Relaxed surfaces of GeNi4O6 (Pmma)

Miller indices refer to the conventional cell with roughly a = 5.9 Å, b = 3.0 Å, c = 12.4 Å. A slab's termination, or an adsorbate's site, needn't be the most stable one. Unless it was free, the lattice is the bulk crystal's, which may come from another functional.

A (001) slab (2 Ge, 8 Ni and 12 O atoms), relaxed in r2SCAN:
22
Lattice="2.9703 0 0 0 5.8209 0 0 0 26.1021" pbc="T T F"
O 1.485 1.478 6.988
Ge 0 1.478 7.952
O 0 3.001 8.856
Ni 1.485 4.389 8.907
O 0 5.774 8.854
O 1.485 4.382 10.918
Ni 0 0.073 10.967
Ni 0 2.877 10.969
O 1.485 1.474 11.064
Ni 1.485 4.376 13.023
O 0 0.01 13.051
Ni 1.485 1.465 13.079
O 0 2.921 13.051
O 1.485 4.367 15.039
Ni 0 2.964 15.133
Ni 0 5.768 15.135
O 1.485 1.459 15.184
O 0 0.066 17.248
Ni 1.485 1.451 17.196
O 0 2.839 17.245
Ge 0 4.363 18.15
O 1.485 4.362 19.114

A (001) slab with H2O added as an adsorbate (4 Ge, 2 H, 16 Ni and 25 O atoms), relaxed in r2SCAN with the first 34 atoms held:
47
Lattice="-5.9406 0 0 -2.9703 -5.8209 0 0 0 26.1021" pbc="T T F"
O -7.426 -4.343 5.738
O -4.455 -4.343 5.738
Ge -5.941 -4.343 6.702
Ge -2.97 -4.343 6.702
O -5.941 -2.82 7.606
O -2.97 -2.82 7.606
O -5.941 -0.047 7.604
O -2.97 -0.047 7.604
Ni -4.455 -1.432 7.657
Ni -1.485 -1.432 7.657
Ni -5.941 -5.748 9.717
Ni -2.97 -5.748 9.717
Ni -5.941 -2.944 9.719
Ni -2.97 -2.944 9.719
O -4.455 -1.439 9.668
O -1.485 -1.439 9.668
O -7.426 -4.347 9.814
O -4.455 -4.347 9.814
O -5.941 -5.811 11.801
O -2.97 -5.811 11.801
Ni -7.426 -4.356 11.829
Ni -4.455 -4.356 11.829
O -5.941 -2.9 11.801
O -2.97 -2.9 11.801
Ni -4.455 -1.445 11.773
Ni -1.485 -1.445 11.773
O -4.455 -1.454 13.789
O -1.485 -1.454 13.789
O -7.426 -4.362 13.934
O -4.455 -4.362 13.934
Ni -5.941 -2.857 13.883
Ni -2.97 -2.857 13.883
Ni -5.941 -0.053 13.885
Ni -2.97 -0.053 13.885
Ni -7.425 -4.368 15.936
O -5.962 -5.77 15.973
O -2.953 -5.76 16
Ni -4.467 -4.367 16.016
O -5.961 -2.964 15.97
O -2.954 -2.974 15.997
Ge -5.934 -1.462 16.875
Ge -2.962 -1.452 16.876
O -4.448 -1.502 17.876
O -1.477 -1.418 17.875
O -4.683 -4.347 18.143
H -4.343 -5.115 18.618
H -4.38 -3.53 18.564
